Relaxed surfaces of TaTe2 (C2/m)

Miller indices refer to the conventional cell with roughly a = 14.8 Å, b = 3.7 Å, c = 9.4 Å, beta = 110.9°. A slab's termination, or an adsorbate's site, needn't be the most stable one. Unless it was free, the lattice is the bulk crystal's, which may come from another functional.

A (20-1) slab with N added as an adsorbate (1 N, 12 Ta and 24 Te atoms), relaxed in RPBE with the first 24 atoms held:
37
Lattice="7.3245 0 0 1.8311 9.6755 0 0 0 25.7511" pbc="T T F"
Te 1.83 0.616 4.904
Te 5.492 0.616 4.904
Te 3.662 3.7 4.957
Te 7.324 3.7 4.957
Te 1.831 7.031 5.436
Te 5.493 7.031 5.436
Ta 1.831 2.71 6.932
Ta 5.493 2.71 6.932
Ta 1.83 9.609 6.876
Ta 5.492 9.609 6.876
Ta 3.663 5.486 6.986
Ta 7.325 5.486 6.986
Te 3.662 8.064 8.424
Te 7.324 8.064 8.424
Te 3.662 1.721 8.905
Te 7.324 1.721 8.905
Te 1.831 4.805 8.958
Te 5.493 4.805 8.958
Te 1.832 1.336 14.346
Te 5.494 1.336 14.346
Te 1.831 7.927 14.293
Te 5.493 7.927 14.293
Te 3.663 4.669 14.827
Te 7.325 4.669 14.827
Ta 7.331 7.14 16.245
Ta 3.658 7.167 16.279
Ta 3.697 0.427 16.399
Ta 7.29 0.427 16.4
Ta 5.495 3.093 16.425
Ta 1.829 3.21 16.452
N 1.832 1.148 16.651
Te 1.825 5.71 17.943
Te 5.497 5.661 17.865
Te 7.323 8.925 18.284
Te 3.671 8.799 18.403
Te 3.728 2.549 18.48
Te 7.26 2.548 18.482

A (20-1) slab with N added as an adsorbate (1 N, 12 Ta and 24 Te atoms), relaxed in RPBE with the first 24 atoms held:
37
Lattice="7.3245 0 0 1.8311 9.6755 0 0 0 25.7511" pbc="T T F"
Te 1.83 0.616 4.904
Te 5.492 0.616 4.904
Te 3.662 3.7 4.957
Te 7.324 3.7 4.957
Te 1.831 7.031 5.436
Te 5.493 7.031 5.436
Ta 1.831 2.71 6.932
Ta 5.493 2.71 6.932
Ta 1.83 9.609 6.876
Ta 5.492 9.609 6.876
Ta 3.663 5.486 6.986
Ta 7.325 5.486 6.986
Te 3.662 8.064 8.424
Te 7.324 8.064 8.424
Te 3.662 1.721 8.905
Te 7.324 1.721 8.905
Te 1.831 4.805 8.958
Te 5.493 4.805 8.958
Te 1.832 1.336 14.346
Te 5.494 1.336 14.346
Te 1.831 7.927 14.293
Te 5.493 7.927 14.293
Te 3.663 4.669 14.827
Te 7.325 4.669 14.827
Ta 3.647 7.15 16.225
Ta 7.342 7.173 16.236
Ta 7.322 0.393 16.354
Ta 3.667 0.524 16.408
Ta 1.718 3.083 16.487
Ta 5.594 3.086 16.496
N 3.655 2.733 16.718
Te 1.83 5.656 17.887
Te 5.496 5.678 17.885
Te 3.655 8.897 18.256
Te 7.347 8.905 18.272
Te 7.331 2.315 18.516
Te 3.682 2.156 18.811

A (20-1) slab with H added as an adsorbate (1 H, 12 Ta and 24 Te atoms), relaxed in r2SCAN with the first 18 atoms held:
37
Lattice="7.3245 0 0 1.8311 9.6755 0 0 0 25.6737" pbc="T T F"
Te 1.831 0.958 6.091
Te 5.493 0.958 6.091
Te 3.662 4.044 6.167
Te 7.324 4.044 6.167
Te 1.831 7.364 6.62
Te 5.493 7.364 6.62
Ta 3.662 0.259 8.027
Ta 7.324 0.259 8.027
Ta 1.831 3.031 8.102
Ta 5.493 3.031 8.102
Ta 3.662 5.824 8.163
Ta 7.324 5.824 8.163
Te 3.662 8.395 9.537
Te 7.324 8.395 9.537
Te 3.662 2.045 10.013
Te 7.324 2.045 10.013
Te 1.831 5.119 10.079
Te 5.493 5.119 10.079
Te 5.49 7.699 13.068
Te 1.833 1.063 13.215
Te 5.489 1.092 13.247
Te 1.828 7.695 13.166
Te 3.657 4.399 13.701
Te 7.332 4.412 13.7
Ta 3.734 7.012 15.034
Ta 7.249 7.021 15.033
Ta 3.651 0.032 15.15
Ta 7.338 0.121 15.142
Ta 1.814 2.802 15.225
Ta 5.503 2.876 15.231
Te 1.828 5.434 16.429
Te 5.494 5.442 16.638
Te 3.665 2.139 17.142
Te 3.655 8.727 17.082
Te 7.33 8.737 17.073
Te 7.317 2.152 17.172
H 1.83 5.723 18.094

A (20-1) slab with H added as an adsorbate (1 H, 12 Ta and 24 Te atoms), relaxed in r2SCAN with the first 18 atoms held:
37
Lattice="7.3245 0 0 1.8311 9.6755 0 0 0 25.6737" pbc="T T F"
Te 1.831 0.958 6.091
Te 5.493 0.958 6.091
Te 3.662 4.044 6.167
Te 7.324 4.044 6.167
Te 1.831 7.364 6.62
Te 5.493 7.364 6.62
Ta 3.662 0.259 8.027
Ta 7.324 0.259 8.027
Ta 1.831 3.031 8.102
Ta 5.493 3.031 8.102
Ta 3.662 5.824 8.163
Ta 7.324 5.824 8.163
Te 3.662 8.395 9.537
Te 7.324 8.395 9.537
Te 3.662 2.045 10.013
Te 7.324 2.045 10.013
Te 1.831 5.119 10.079
Te 5.493 5.119 10.079
Te 1.84 7.686 13.112
Te 5.482 7.691 13.113
Te 1.832 1.069 13.195
Te 5.492 1.068 13.2
Te 7.325 4.388 13.645
Te 3.663 4.405 13.701
Ta 3.662 6.97 15.035
Ta 7.322 6.984 15.004
Ta 3.656 0.101 15.116
Ta 7.332 0.096 15.113
Ta 1.821 2.845 15.195
Ta 5.502 2.847 15.196
H 3.664 5.841 16.549
Te 1.687 5.385 16.643
Te 5.64 5.385 16.648
Te 3.664 8.74 17.044
Te 7.322 8.736 17.027
Te 7.325 2.135 17.136
Te 3.663 2.167 17.133

A (20-1) slab with H added as an adsorbate (1 H, 12 Ta and 24 Te atoms), relaxed in r2SCAN with the first 18 atoms held:
37
Lattice="7.3245 0 0 1.8311 9.6755 0 0 0 25.6737" pbc="T T F"
Te 1.831 0.958 6.091
Te 5.493 0.958 6.091
Te 3.662 4.044 6.167
Te 7.324 4.044 6.167
Te 1.831 7.364 6.62
Te 5.493 7.364 6.62
Ta 3.662 0.259 8.027
Ta 7.324 0.259 8.027
Ta 1.831 3.031 8.102
Ta 5.493 3.031 8.102
Ta 3.662 5.824 8.163
Ta 7.324 5.824 8.163
Te 3.662 8.395 9.537
Te 7.324 8.395 9.537
Te 3.662 2.045 10.013
Te 7.324 2.045 10.013
Te 1.831 5.119 10.079
Te 5.493 5.119 10.079
Te 1.843 0.983 13.085
Te 1.845 7.503 13.259
Te 5.498 7.5 13.266
Te 5.501 0.829 13.434
Te 7.334 4.194 13.628
Te 3.677 4.271 13.693
Ta 1.842 2.732 15.194
Ta 5.504 2.773 15.212
Ta 7.335 6.659 15.186
Ta 3.669 6.798 15.195
Ta 2.186 9.567 15.215
Ta 5.161 9.58 15.219
H 1.841 0.877 15.752
Te 1.85 5.22 16.74
Te 5.49 5.272 16.765
Te 7.339 8.653 16.931
Te 3.691 2.021 17.177
Te 7.323 2.028 17.173
Te 3.673 8.455 17.347

A (20-1) slab with N added as an adsorbate (1 N, 12 Ta and 24 Te atoms), relaxed in r2SCAN with the first 18 atoms held:
37
Lattice="7.3245 0 0 1.8311 9.6755 0 0 0 25.6737" pbc="T T F"
Te 1.831 0.958 6.091
Te 5.493 0.958 6.091
Te 3.662 4.044 6.167
Te 7.324 4.044 6.167
Te 1.831 7.364 6.62
Te 5.493 7.364 6.62
Ta 3.662 0.259 8.027
Ta 7.324 0.259 8.027
Ta 1.831 3.031 8.102
Ta 5.493 3.031 8.102
Ta 3.662 5.824 8.163
Ta 7.324 5.824 8.163
Te 3.662 8.395 9.537
Te 7.324 8.395 9.537
Te 3.662 2.045 10.013
Te 7.324 2.045 10.013
Te 1.831 5.119 10.079
Te 5.493 5.119 10.079
Te 5.517 0.854 13.396
Te 3.704 4.046 13.534
Te 1.852 0.805 13.553
Te 7.261 4.119 13.702
Te 1.928 7.411 13.707
Te 5.512 7.426 13.749
Ta 7.204 0.132 15.418
Ta 1.674 2.93 15.386
Ta 3.72 5.937 15.408
Ta 7.413 6.432 15.404
Ta 3.875 0.085 15.55
Ta 5.478 2.715 15.536
N 3.503 2.092 15.793
Te 3.726 8.391 16.979
Te 1.873 5.087 17.215
Te 5.576 5.082 17.193
Te 7.472 8.368 17.308
Te 7.471 1.952 17.431
Te 3.987 1.791 17.848

A (20-1) slab with N added as an adsorbate (1 N, 12 Ta and 24 Te atoms), relaxed in r2SCAN with the first 18 atoms held:
37
Lattice="7.3245 0 0 1.8311 9.6755 0 0 0 25.6737" pbc="T T F"
Te 1.831 0.958 6.091
Te 5.493 0.958 6.091
Te 3.662 4.044 6.167
Te 7.324 4.044 6.167
Te 1.831 7.364 6.62
Te 5.493 7.364 6.62
Ta 3.662 0.259 8.027
Ta 7.324 0.259 8.027
Ta 1.831 3.031 8.102
Ta 5.493 3.031 8.102
Ta 3.662 5.824 8.163
Ta 7.324 5.824 8.163
Te 3.662 8.395 9.537
Te 7.324 8.395 9.537
Te 3.662 2.045 10.013
Te 7.324 2.045 10.013
Te 1.831 5.119 10.079
Te 5.493 5.119 10.079
Te 1.852 0.891 13.009
Te 1.805 7.378 13.355
Te 5.519 7.375 13.358
Te 5.497 0.785 13.462
Te 7.283 4.107 13.612
Te 3.716 4.221 13.735
Ta 1.821 2.875 15.239
Ta 2.019 9.479 15.243
Ta 5.318 9.489 15.238
N 1.832 0.908 15.339
Ta 5.509 2.71 15.344
Ta 7.316 6.422 15.273
Ta 3.655 6.716 15.254
Te 1.87 5.19 16.918
Te 5.45 5.186 16.888
Te 7.332 8.504 17.023
Te 3.709 1.983 17.249
Te 7.299 2.015 17.266
Te 3.668 8.408 17.353

A (20-1) slab (12 Ta and 24 Te atoms), relaxed in r2SCAN with the first 18 atoms held:
36
Lattice="7.3245 0 0 1.8311 9.6755 0 0 0 25.6737" pbc="T T F"
Te 1.831 0.958 6.091
Te 5.493 0.958 6.091
Te 3.662 4.044 6.167
Te 7.324 4.044 6.167
Te 1.831 7.364 6.62
Te 5.493 7.364 6.62
Ta 3.662 0.259 8.027
Ta 7.324 0.259 8.027
Ta 1.831 3.031 8.102
Ta 5.493 3.031 8.102
Ta 3.662 5.824 8.163
Ta 7.324 5.824 8.163
Te 3.662 8.395 9.537
Te 7.324 8.395 9.537
Te 3.662 2.045 10.013
Te 7.324 2.045 10.013
Te 1.831 5.119 10.079
Te 5.493 5.119 10.079
Te 1.818 7.612 13.142
Te 5.478 7.614 13.142
Te 1.819 1.008 13.195
Te 5.482 1.01 13.198
Te 3.648 4.331 13.659
Te 7.309 4.333 13.658
Ta 3.645 0.026 15.113
Ta 7.318 0.023 15.113
Ta 3.648 6.889 15.056
Ta 7.309 6.892 15.052
Ta 1.816 2.806 15.175
Ta 5.48 2.804 15.176
Te 1.816 5.365 16.605
Te 5.48 5.366 16.607
Te 3.65 8.682 17.044
Te 7.312 8.68 17.043
Te 3.649 2.094 17.112
Te 7.312 2.094 17.112

A (20-1) slab with H added as an adsorbate (1 H, 12 Ta and 24 Te atoms), relaxed in RPBE with the first 24 atoms held:
37
Lattice="7.3245 0 0 1.8311 9.6755 0 0 0 25.7511" pbc="T T F"
Te 1.83 0.616 4.904
Te 5.492 0.616 4.904
Te 3.662 3.7 4.957
Te 7.324 3.7 4.957
Te 1.831 7.031 5.436
Te 5.493 7.031 5.436
Ta 1.831 2.71 6.932
Ta 5.493 2.71 6.932
Ta 1.83 9.609 6.876
Ta 5.492 9.609 6.876
Ta 3.663 5.486 6.986
Ta 7.325 5.486 6.986
Te 3.662 8.064 8.424
Te 7.324 8.064 8.424
Te 3.662 1.721 8.905
Te 7.324 1.721 8.905
Te 1.831 4.805 8.958
Te 5.493 4.805 8.958
Te 1.832 1.336 14.346
Te 5.494 1.336 14.346
Te 1.831 7.927 14.293
Te 5.493 7.927 14.293
Te 3.663 4.669 14.827
Te 7.325 4.669 14.827
Ta 3.617 7.263 16.247
Ta 3.671 0.349 16.324
Ta 7.32 0.313 16.343
Ta 7.373 7.259 16.25
Ta 5.488 3.038 16.409
Ta 1.838 3.106 16.402
Te 5.494 5.642 17.636
Te 1.835 5.668 17.849
Te 3.669 8.983 18.314
Te 7.321 8.98 18.321
Te 3.654 2.386 18.382
Te 7.333 2.388 18.372
H 5.485 5.903 19.327

A (20-1) slab with H added as an adsorbate (1 H, 12 Ta and 24 Te atoms), relaxed in RPBE with the first 24 atoms held:
37
Lattice="7.3245 0 0 1.8311 9.6755 0 0 0 25.7511" pbc="T T F"
Te 1.83 0.616 4.904
Te 5.492 0.616 4.904
Te 3.662 3.7 4.957
Te 7.324 3.7 4.957
Te 1.831 7.031 5.436
Te 5.493 7.031 5.436
Ta 1.831 2.71 6.932
Ta 5.493 2.71 6.932
Ta 1.83 9.609 6.876
Ta 5.492 9.609 6.876
Ta 3.663 5.486 6.986
Ta 7.325 5.486 6.986
Te 3.662 8.064 8.424
Te 7.324 8.064 8.424
Te 3.662 1.721 8.905
Te 7.324 1.721 8.905
Te 1.831 4.805 8.958
Te 5.493 4.805 8.958
Te 1.832 1.336 14.346
Te 5.494 1.336 14.346
Te 1.831 7.927 14.293
Te 5.493 7.927 14.293
Te 3.663 4.669 14.827
Te 7.325 4.669 14.827
Ta 7.325 7.253 16.24
Ta 3.656 0.344 16.326
Ta 7.332 0.343 16.324
Ta 3.664 7.225 16.262
Ta 1.826 3.097 16.401
Ta 5.499 3.098 16.399
H 3.653 6.139 17.824
Te 1.683 5.628 17.883
Te 5.64 5.63 17.881
Te 3.665 9.003 18.304
Te 7.322 9.004 18.297
Te 3.664 2.419 18.372
Te 7.324 2.389 18.375

A (20-1) slab with H added as an adsorbate (1 H, 12 Ta and 24 Te atoms), relaxed in RPBE with the first 24 atoms held:
37
Lattice="7.3245 0 0 1.8311 9.6755 0 0 0 25.7511" pbc="T T F"
Te 1.83 0.616 4.904
Te 5.492 0.616 4.904
Te 3.662 3.7 4.957
Te 7.324 3.7 4.957
Te 1.831 7.031 5.436
Te 5.493 7.031 5.436
Ta 1.831 2.71 6.932
Ta 5.493 2.71 6.932
Ta 1.83 9.609 6.876
Ta 5.492 9.609 6.876
Ta 3.663 5.486 6.986
Ta 7.325 5.486 6.986
Te 3.662 8.064 8.424
Te 7.324 8.064 8.424
Te 3.662 1.721 8.905
Te 7.324 1.721 8.905
Te 1.831 4.805 8.958
Te 5.493 4.805 8.958
Te 1.832 1.336 14.346
Te 5.494 1.336 14.346
Te 1.831 7.927 14.293
Te 5.493 7.927 14.293
Te 3.663 4.669 14.827
Te 7.325 4.669 14.827
Ta 3.657 7.244 16.29
Ta 7.33 7.194 16.256
Ta 0.247 0.302 16.389
Ta 3.415 0.307 16.389
Ta 1.831 3.126 16.426
Ta 5.488 3.086 16.365
H 1.83 1.222 16.958
Te 5.492 5.659 17.803
Te 1.831 5.678 17.854
Te 7.323 9.022 18.196
Te 3.69 2.422 18.4
Te 7.294 2.423 18.397
Te 3.664 8.855 18.511

A (20-1) slab with OH added as an adsorbate (1 H, 1 O, 12 Ta and 24 Te atoms), relaxed in RPBE with the first 24 atoms held:
38
Lattice="7.3245 0 0 1.8311 9.6755 0 0 0 25.7511" pbc="T T F"
Te 1.83 0.616 4.904
Te 5.492 0.616 4.904
Te 3.662 3.7 4.957
Te 7.324 3.7 4.957
Te 1.831 7.031 5.436
Te 5.493 7.031 5.436
Ta 1.831 2.71 6.932
Ta 5.493 2.71 6.932
Ta 1.83 9.609 6.876
Ta 5.492 9.609 6.876
Ta 3.663 5.486 6.986
Ta 7.325 5.486 6.986
Te 3.662 8.064 8.424
Te 7.324 8.064 8.424
Te 3.662 1.721 8.905
Te 7.324 1.721 8.905
Te 1.831 4.805 8.958
Te 5.493 4.805 8.958
Te 1.832 1.336 14.346
Te 5.494 1.336 14.346
Te 1.831 7.927 14.293
Te 5.493 7.927 14.293
Te 3.663 4.669 14.827
Te 7.325 4.669 14.827
Ta 7.369 7.263 16.247
Ta 3.659 0.345 16.324
Ta 7.33 0.315 16.339
Ta 3.62 7.267 16.253
Ta 5.49 3.024 16.411
Ta 1.837 3.105 16.406
Te 5.49 5.629 17.568
Te 1.83 5.666 17.848
Te 3.668 8.988 18.321
Te 7.321 8.987 18.313
Te 3.655 2.385 18.384
Te 7.334 2.383 18.376
O 5.423 5.894 19.6
H 6.345 5.84 19.914

A (20-1) slab with S added as an adsorbate (1 S, 12 Ta and 24 Te atoms), relaxed in r2SCAN with the first 18 atoms held:
37
Lattice="7.3245 0 0 1.8311 9.6755 0 0 0 25.6737" pbc="T T F"
Te 1.831 0.958 6.091
Te 5.493 0.958 6.091
Te 3.662 4.044 6.167
Te 7.324 4.044 6.167
Te 1.831 7.364 6.62
Te 5.493 7.364 6.62
Ta 3.662 0.259 8.027
Ta 7.324 0.259 8.027
Ta 1.831 3.031 8.102
Ta 5.493 3.031 8.102
Ta 3.662 5.824 8.163
Ta 7.324 5.824 8.163
Te 3.662 8.395 9.537
Te 7.324 8.395 9.537
Te 3.662 2.045 10.013
Te 7.324 2.045 10.013
Te 1.831 5.119 10.079
Te 5.493 5.119 10.079
Te 1.831 7.662 13.14
Te 5.492 7.673 13.064
Te 1.827 1.044 13.208
Te 5.494 1.074 13.238
Te 3.647 4.363 13.694
Te 7.335 4.372 13.698
Ta 3.726 6.954 15.008
Ta 7.262 6.966 15.008
Ta 3.655 0.019 15.119
Ta 7.331 0.048 15.132
Ta 1.825 2.783 15.221
Ta 5.494 2.858 15.224
Te 1.83 5.385 16.506
Te 5.494 5.429 16.623
Te 3.662 2.096 17.139
Te 3.656 8.668 17.056
Te 7.327 8.68 17.054
Te 7.32 2.109 17.152
S 1.836 5.693 18.774

A (20-1) slab with O added as an adsorbate (1 O, 12 Ta and 24 Te atoms), relaxed in RPBE with the first 24 atoms held:
37
Lattice="7.3245 0 0 1.8311 9.6755 0 0 0 25.7511" pbc="T T F"
Te 1.83 0.616 4.904
Te 5.492 0.616 4.904
Te 3.662 3.7 4.957
Te 7.324 3.7 4.957
Te 1.831 7.031 5.436
Te 5.493 7.031 5.436
Ta 1.831 2.71 6.932
Ta 5.493 2.71 6.932
Ta 1.83 9.609 6.876
Ta 5.492 9.609 6.876
Ta 3.663 5.486 6.986
Ta 7.325 5.486 6.986
Te 3.662 8.064 8.424
Te 7.324 8.064 8.424
Te 3.662 1.721 8.905
Te 7.324 1.721 8.905
Te 1.831 4.805 8.958
Te 5.493 4.805 8.958
Te 1.832 1.336 14.346
Te 5.494 1.336 14.346
Te 1.831 7.927 14.293
Te 5.493 7.927 14.293
Te 3.663 4.669 14.827
Te 7.325 4.669 14.827
Ta 7.144 0.335 16.221
Ta 3.967 0.286 16.391
Ta 1.846 3.069 16.392
Ta 5.462 3.084 16.431
Ta 3.546 7.206 16.397
Ta 7.468 7.232 16.394
O 1.83 8.307 17.194
Te 5.507 5.602 17.826
Te 1.831 5.48 17.92
Te 7.355 2.252 18.332
Te 3.67 2.389 18.383
Te 4.129 8.799 18.631
Te 6.874 8.751 18.748

A (20-1) slab with CO added as an adsorbate (1 C, 1 O, 12 Ta and 24 Te atoms), relaxed in RPBE with the first 24 atoms held:
38
Lattice="7.3245 0 0 1.8311 9.6755 0 0 0 25.7511" pbc="T T F"
Te 1.83 0.616 4.904
Te 5.492 0.616 4.904
Te 3.662 3.7 4.957
Te 7.324 3.7 4.957
Te 1.831 7.031 5.436
Te 5.493 7.031 5.436
Ta 1.831 2.71 6.932
Ta 5.493 2.71 6.932
Ta 1.83 9.609 6.876
Ta 5.492 9.609 6.876
Ta 3.663 5.486 6.986
Ta 7.325 5.486 6.986
Te 3.662 8.064 8.424
Te 7.324 8.064 8.424
Te 3.662 1.721 8.905
Te 7.324 1.721 8.905
Te 1.831 4.805 8.958
Te 5.493 4.805 8.958
Te 1.832 1.336 14.346
Te 5.494 1.336 14.346
Te 1.831 7.927 14.293
Te 5.493 7.927 14.293
Te 3.663 4.669 14.827
Te 7.325 4.669 14.827
Ta 3.663 0.338 16.32
Ta 7.325 0.339 16.319
Ta 3.662 7.235 16.266
Ta 7.324 7.235 16.266
Ta 1.832 3.123 16.376
Ta 5.494 3.125 16.375
Te 1.83 5.693 17.822
Te 5.493 5.695 17.825
Te 3.663 2.426 18.346
Te 7.325 2.425 18.345
Te 3.661 9.019 18.296
Te 7.327 9.02 18.297
O 1.882 7.464 22.493
C 1.247 6.525 22.61

A (20-1) slab with Cl added as an adsorbate (1 Cl, 12 Ta and 24 Te atoms), relaxed in r2SCAN with the first 18 atoms held:
37
Lattice="7.3245 0 0 1.8311 9.6755 0 0 0 25.6737" pbc="T T F"
Te 1.831 0.958 6.091
Te 5.493 0.958 6.091
Te 3.662 4.044 6.167
Te 7.324 4.044 6.167
Te 1.831 7.364 6.62
Te 5.493 7.364 6.62
Ta 3.662 0.259 8.027
Ta 7.324 0.259 8.027
Ta 1.831 3.031 8.102
Ta 5.493 3.031 8.102
Ta 3.662 5.824 8.163
Ta 7.324 5.824 8.163
Te 3.662 8.395 9.537
Te 7.324 8.395 9.537
Te 3.662 2.045 10.013
Te 7.324 2.045 10.013
Te 1.831 5.119 10.079
Te 5.493 5.119 10.079
Te 5.496 7.652 13.1
Te 1.834 1.016 13.236
Te 1.831 7.66 13.178
Te 5.493 1.062 13.272
Te 3.653 4.352 13.752
Te 7.34 4.361 13.757
Ta 3.727 6.964 15.059
Ta 7.264 6.973 15.059
Ta 7.335 0.067 15.166
Ta 5.49 9.674 15.169
Ta 1.823 2.73 15.265
Ta 5.502 2.827 15.28
Te 1.834 5.357 16.384
Te 5.498 5.398 16.664
Te 3.661 8.678 17.101
Te 7.33 8.687 17.098
Te 3.666 2.082 17.19
Te 7.323 2.092 17.209
Cl 1.831 5.638 18.813

A (20-1) slab with C added as an adsorbate (1 C, 12 Ta and 24 Te atoms), relaxed in RPBE with the first 24 atoms held:
37
Lattice="7.3245 0 0 1.8311 9.6755 0 0 0 25.7511" pbc="T T F"
Te 1.83 0.616 4.904
Te 5.492 0.616 4.904
Te 3.662 3.7 4.957
Te 7.324 3.7 4.957
Te 1.831 7.031 5.436
Te 5.493 7.031 5.436
Ta 1.831 2.71 6.932
Ta 5.493 2.71 6.932
Ta 1.83 9.609 6.876
Ta 5.492 9.609 6.876
Ta 3.663 5.486 6.986
Ta 7.325 5.486 6.986
Te 3.662 8.064 8.424
Te 7.324 8.064 8.424
Te 3.662 1.721 8.905
Te 7.324 1.721 8.905
Te 1.831 4.805 8.958
Te 5.493 4.805 8.958
Te 1.832 1.336 14.346
Te 5.494 1.336 14.346
Te 1.831 7.927 14.293
Te 5.493 7.927 14.293
Te 3.663 4.669 14.827
Te 7.325 4.669 14.827
Ta 3.645 7.159 16.245
Ta 7.341 7.207 16.229
Ta 7.333 0.429 16.352
Ta 3.659 0.631 16.363
C 3.665 2.885 16.353
Ta 1.627 3.095 16.513
Ta 5.702 3.095 16.516
Te 1.796 5.699 17.892
Te 5.532 5.703 17.883
Te 3.696 8.967 18.23
Te 7.292 8.991 18.235
Te 7.328 2.298 18.602
Te 3.665 2.513 18.579

A (20-1) slab with C added as an adsorbate (1 C, 12 Ta and 24 Te atoms), relaxed in RPBE with the first 24 atoms held:
37
Lattice="7.3245 0 0 1.8311 9.6755 0 0 0 25.7511" pbc="T T F"
Te 1.83 0.616 4.904
Te 5.492 0.616 4.904
Te 3.662 3.7 4.957
Te 7.324 3.7 4.957
Te 1.831 7.031 5.436
Te 5.493 7.031 5.436
Ta 1.831 2.71 6.932
Ta 5.493 2.71 6.932
Ta 1.83 9.609 6.876
Ta 5.492 9.609 6.876
Ta 3.663 5.486 6.986
Ta 7.325 5.486 6.986
Te 3.662 8.064 8.424
Te 7.324 8.064 8.424
Te 3.662 1.721 8.905
Te 7.324 1.721 8.905
Te 1.831 4.805 8.958
Te 5.493 4.805 8.958
Te 1.832 1.336 14.346
Te 5.494 1.336 14.346
Te 1.831 7.927 14.293
Te 5.493 7.927 14.293
Te 3.663 4.669 14.827
Te 7.325 4.669 14.827
Ta 7.326 7.162 16.245
Ta 3.657 7.18 16.272
Ta 3.769 0.406 16.386
Ta 7.221 0.408 16.388
Ta 5.497 3.105 16.423
Ta 1.832 3.175 16.455
C 1.833 1.027 16.613
Te 1.833 5.718 17.921
Te 5.493 5.68 17.861
Te 7.322 8.893 18.337
Te 3.667 8.897 18.375
Te 3.72 2.541 18.472
Te 7.269 2.537 18.474
